Relaxed structures from a DFT study of AlMe3 adsorbed on Ge(110), with one H on each top Ge atom

They can include metastable forms and reference structures, such as a clean host or a free molecule. Learned potentials proposed many of the starting structures, and made any amorphous part.

A slab (AlC3Ge60H33), relaxed in r2SCAN+rVV10 with the first 24 atoms held:
97
Lattice="11.9997 0 0 0 11.3135 0 0 0 31" pbc="T T F"
H 2 0.518 5
H 6 0.518 5
H 10 0.518 5
H 0 3.724 5
H 4 3.724 5
H 8 3.724 5
H 2 6.175 5
H 6 6.175 5
H 10 6.175 5
H 0 9.381 5
H 4 9.381 5
H 8 9.381 5
Ge 2 1.414 6.253
Ge 6 1.414 6.253
Ge 10 1.414 6.253
Ge 0 2.828 6.253
Ge 4 2.828 6.253
Ge 8 2.828 6.253
Ge 2 7.071 6.253
Ge 6 7.071 6.253
Ge 10 7.071 6.253
Ge 0 8.485 6.253
Ge 4 8.485 6.253
Ge 8 8.485 6.253
Ge 6 -0.001 8.235
Ge 0 4.244 8.233
Ge 4.001 4.244 8.234
Ge 8 4.244 8.23
Ge 2.001 5.656 8.231
Ge 6 5.657 8.234
Ge 10 5.657 8.234
Ge 0 9.9 8.232
Ge 4.001 9.899 8.234
Ge 7.999 9.899 8.234
Ge 2.001 11.311 8.23
Ge 10 11.312 8.232
Ge 2 1.414 10.219
Ge 6 1.412 10.229
Ge 9.999 1.413 10.223
Ge -0.001 2.828 10.225
Ge 4 2.828 10.227
Ge 7.999 2.828 10.219
Ge 2.002 7.071 10.221
Ge 5.999 7.07 10.228
Ge 10 7.071 10.226
Ge 0.001 8.486 10.223
Ge 4.002 8.488 10.23
Ge 7.999 8.487 10.229
Ge 2.002 0 12.207
Ge 6 0.004 12.229
Ge 10 0 12.217
Ge 0.001 4.241 12.219
Ge 8.002 4.241 12.209
Ge 3.998 4.25 12.221
Ge 1.995 5.661 12.214
Ge 6.004 5.657 12.223
Ge 10 5.657 12.22
Ge -0.001 9.901 12.215
Ge 4.001 9.897 12.231
Ge 8 9.899 12.225
Ge 1.982 1.41 14.193
Ge 6.024 1.433 14.212
Ge 10.004 1.427 14.189
Ge 0 2.816 14.196
Ge 3.996 2.779 14.177
Ge 8.018 2.826 14.187
Ge 1.988 7.085 14.185
Ge 5.999 7.082 14.199
Ge 9.999 7.087 14.192
Ge 3.994 8.461 14.204
Ge 7.998 8.468 14.197
Ge 11.996 8.475 14.187
H 1.98 0.483 15.416
H 9.998 0.532 15.443
H 3.982 3.736 15.432
H 8.049 3.741 15.419
H 1.964 6.172 15.419
H 6.006 6.173 15.444
H 10.005 6.19 15.445
H -0.001 9.371 15.44
H 7.999 9.366 15.449
H 6.012 0.531 15.46
H 0.008 3.708 15.451
H 3.992 9.358 15.456
H 6.518 2.498 17.221
H 3.858 6.156 17.153
H 6.666 4.259 17.267
H 3.461 1.094 17.371
H 2.021 2.115 17.437
Al 4.163 3.596 17.508
H 2.316 5.429 17.618
C 6.109 3.408 17.668
C 3.046 2.01 17.801
C 3.396 5.385 17.775
H 6.351 3.357 18.738
H 3.577 5.682 18.816
H 2.973 1.836 18.882

A slab (AlC3Ge60H33), relaxed in r2SCAN+rVV10 with the first 24 atoms held:
97
Lattice="11.9997 0 0 0 11.3135 0 0 0 31" pbc="T T F"
H 2 0.518 5
H 6 0.518 5
H 10 0.518 5
H 0 3.724 5
H 4 3.724 5
H 8 3.724 5
H 2 6.175 5
H 6 6.175 5
H 10 6.175 5
H 0 9.381 5
H 4 9.381 5
H 8 9.381 5
Ge 2 1.414 6.253
Ge 6 1.414 6.253
Ge 10 1.414 6.253
Ge 0 2.828 6.253
Ge 4 2.828 6.253
Ge 8 2.828 6.253
Ge 2 7.071 6.253
Ge 6 7.071 6.253
Ge 10 7.071 6.253
Ge 0 8.485 6.253
Ge 4 8.485 6.253
Ge 8 8.485 6.253
Ge 10.001 -0.001 8.235
Ge -0.001 4.244 8.234
Ge 4.001 4.244 8.234
Ge 8.001 4.244 8.23
Ge 1.999 5.655 8.231
Ge 6.001 5.657 8.233
Ge 10 5.657 8.234
Ge -0.001 9.899 8.234
Ge 4 9.9 8.232
Ge 8.001 9.899 8.235
Ge 1.999 11.311 8.23
Ge 6 11.312 8.232
Ge 2.001 1.414 10.218
Ge 6.002 1.413 10.223
Ge 10 1.412 10.231
Ge 0 2.828 10.229
Ge 4.002 2.828 10.225
Ge 8.001 2.829 10.218
Ge 1.997 7.07 10.221
Ge 6 7.07 10.226
Ge 10.001 7.069 10.228
Ge 3.999 8.484 10.223
Ge 8.001 8.486 10.229
Ge 11.998 8.489 10.23
Ge 2 -0.001 12.205
Ge 10 0.004 12.231
Ge 0.002 4.25 12.223
Ge 4 4.242 12.219
Ge 7.998 4.241 12.208
Ge 2.005 5.661 12.215
Ge 6 5.657 12.219
Ge 9.996 5.657 12.225
Ge 0 9.898 12.23
Ge 4.001 9.9 12.213
Ge 8.001 9.899 12.226
Ge 6 11.312 12.216
Ge 2.02 1.407 14.19
Ge 5.995 1.426 14.188
Ge 9.973 1.432 14.216
Ge 0.004 2.773 14.176
Ge 4 2.815 14.196
Ge 7.979 2.827 14.185
Ge 2.013 7.087 14.185
Ge 6.002 7.086 14.193
Ge 10.004 7.082 14.201
Ge 0.008 8.463 14.204
Ge 4.005 8.476 14.186
Ge 8.003 8.467 14.198
H 2.024 0.478 15.412
H 6.002 0.533 15.442
H 0.02 3.729 15.433
H 7.946 3.743 15.417
H 2.037 6.173 15.419
H 5.994 6.19 15.445
H 10.002 6.176 15.447
H 4.002 9.372 15.438
H 8.002 9.365 15.45
H 9.984 0.534 15.466
H 3.99 3.706 15.452
H 0.01 9.361 15.455
H 9.373 4.363 17.209
H 0.276 6.087 17.217
H 0.373 1.006 17.27
H 9.397 2.596 17.259
H 1.867 1.922 17.5
Al 11.822 3.542 17.496
H 1.792 5.242 17.547
C 9.869 3.498 17.657
C 0.811 1.87 17.779
C 0.724 5.262 17.779
H 9.624 3.524 18.727
H 0.637 5.528 18.84
H 0.784 1.637 18.851

A slab (AlC3Ge60H33), relaxed in r2SCAN+rVV10 with the first 24 atoms held:
97
Lattice="11.9997 0 0 0 11.3135 0 0 0 31" pbc="T T F"
H 2 0.518 5
H 6 0.518 5
H 10 0.518 5
H 0 3.724 5
H 4 3.724 5
H 8 3.724 5
H 2 6.175 5
H 6 6.175 5
H 10 6.175 5
H 0 9.381 5
H 4 9.381 5
H 8 9.381 5
Ge 2 1.414 6.253
Ge 6 1.414 6.253
Ge 10 1.414 6.253
Ge 0 2.828 6.253
Ge 4 2.828 6.253
Ge 8 2.828 6.253
Ge 2 7.071 6.253
Ge 6 7.071 6.253
Ge 10 7.071 6.253
Ge 0 8.485 6.253
Ge 4 8.485 6.253
Ge 8 8.485 6.253
Ge 0 4.244 8.232
Ge 4 4.243 8.235
Ge 7.999 4.245 8.229
Ge 2.001 5.657 8.235
Ge 5.999 5.657 8.234
Ge 10 5.656 8.232
Ge 0.001 9.899 8.233
Ge 4 9.899 8.234
Ge 7.999 9.9 8.231
Ge 2.001 11.312 8.23
Ge 5.999 11.312 8.235
Ge 10 11.312 8.233
Ge 2 1.414 10.218
Ge 5.999 1.415 10.229
Ge 10.001 1.414 10.225
Ge 0.002 2.83 10.223
Ge 3.999 2.83 10.23
Ge 8.001 2.828 10.217
Ge 2.001 7.069 10.229
Ge 5.997 7.067 10.229
Ge 9.999 7.072 10.223
Ge 0 8.485 10.226
Ge 4.001 8.487 10.228
Ge 7.997 8.485 10.221
Ge 1.997 0.001 12.207
Ge 9.999 0.001 12.219
Ge -0.001 4.244 12.216
Ge 3.999 4.238 12.23
Ge 8 4.244 12.203
Ge 2.001 5.657 12.226
Ge 5.999 5.657 12.228
Ge 10.001 5.657 12.213
Ge -0.001 9.898 12.219
Ge 3.996 9.899 12.225
Ge 8.004 9.895 12.215
Ge 6.002 11.306 12.223
Ge 1.979 1.415 14.185
Ge 9.998 1.428 14.195
Ge 6.004 1.47 14.176
Ge 3.972 2.81 14.215
Ge 8.019 2.837 14.188
Ge 11.995 2.816 14.188
Ge 2.003 7.089 14.198
Ge 6.007 7.091 14.201
Ge 10.004 7.081 14.187
Ge 0.001 8.47 14.193
Ge 4.004 8.473 14.2
Ge 8.011 8.469 14.185
H 1.945 0.499 15.416
H 6.022 0.519 15.435
H 0.002 3.709 15.442
H 8.025 3.767 15.409
H 2.001 6.191 15.45
H 10.002 6.184 15.439
H 4.005 9.378 15.446
H 8.029 9.381 15.42
H 11.994 9.367 15.444
H 9.988 0.537 15.452
H 3.981 3.711 15.463
H 6.008 6.194 15.453
H 3.396 1.64 17.246
H 3.389 11.186 17.198
H 6.343 3.269 17.256
H 6.314 9.493 17.275
Al 5.829 0.725 17.498
H 7.846 2.377 17.512
H 7.824 10.37 17.549
C 3.873 0.743 17.648
C 6.786 2.415 17.776
C 6.761 10.34 17.803
H 3.623 0.716 18.717
H 6.742 2.654 18.846
H 6.701 10.102 18.873

A slab (AlC3Ge60H33), relaxed in r2SCAN+rVV10 with the first 24 atoms held:
97
Lattice="11.9997 0 0 0 11.3135 0 0 0 31" pbc="T T F"
H 2 0.518 5
H 6 0.518 5
H 10 0.518 5
H 0 3.724 5
H 4 3.724 5
H 8 3.724 5
H 2 6.175 5
H 6 6.175 5
H 10 6.175 5
H 0 9.381 5
H 4 9.381 5
H 8 9.381 5
Ge 2 1.414 6.253
Ge 6 1.414 6.253
Ge 10 1.414 6.253
Ge 0 2.828 6.253
Ge 4 2.828 6.253
Ge 8 2.828 6.253
Ge 2 7.071 6.253
Ge 6 7.071 6.253
Ge 10 7.071 6.253
Ge 0 8.485 6.253
Ge 4 8.485 6.253
Ge 8 8.485 6.253
Ge 10 -0.001 8.234
Ge 0 4.244 8.232
Ge 4 4.244 8.234
Ge 7.999 4.245 8.23
Ge 2.001 5.657 8.234
Ge 5.999 5.657 8.235
Ge 10 5.656 8.232
Ge 0.001 9.899 8.234
Ge 4 9.899 8.233
Ge 8 9.9 8.231
Ge 2.001 11.312 8.231
Ge 5.999 11.311 8.233
Ge 2.001 1.415 10.22
Ge 6 1.416 10.225
Ge 10.001 1.415 10.225
Ge 0.002 2.83 10.223
Ge 4 2.831 10.229
Ge 8 2.83 10.22
Ge 2.001 7.068 10.229
Ge 5.998 7.067 10.231
Ge 9.999 7.069 10.224
Ge 0 8.484 10.227
Ge 4 8.485 10.226
Ge 7.998 8.484 10.219
Ge 1.998 0.003 12.21
Ge 10 0.002 12.218
Ge 0 4.242 12.218
Ge 4.003 4.238 12.23
Ge 7.997 4.242 12.212
Ge 2.001 5.655 12.225
Ge 6 5.662 12.234
Ge 10 5.654 12.216
Ge 0 9.899 12.219
Ge 3.995 9.898 12.22
Ge 8.006 9.895 12.21
Ge 6.002 11.303 12.214
Ge 1.983 1.417 14.19
Ge 10.001 1.425 14.197
Ge 6.004 1.456 14.17
Ge 3.979 2.807 14.212
Ge 8.016 2.827 14.196
Ge 11.996 2.815 14.191
Ge 2.002 7.088 14.196
Ge 6.006 7.101 14.207
Ge 10.003 7.082 14.187
Ge 0.001 8.469 14.192
Ge 3.999 8.477 14.198
Ge 8.013 8.475 14.183
H 1.956 0.503 15.424
H 6.015 0.489 15.416
H 0 3.71 15.444
H 8.012 3.751 15.423
H 2.002 6.192 15.449
H 9.999 6.188 15.441
H 3.984 9.389 15.44
H 8.043 9.398 15.41
H 11.996 9.365 15.445
H 9.995 0.53 15.45
H 3.997 3.711 15.458
H 6.008 6.205 15.46
H 6.029 9.29 17.039
H 3.609 1.805 17.224
H 3.34 0.059 17.284
H 8.12 1.852 17.357
Al 5.881 0.537 17.497
H 6.769 2.985 17.471
C 3.957 0.872 17.675
H 7.577 9.876 17.658
C 6.494 9.999 17.731
C 7.136 2.012 17.808
H 3.727 0.947 18.745
H 6.202 9.675 18.738
H 7.307 2.103 18.888
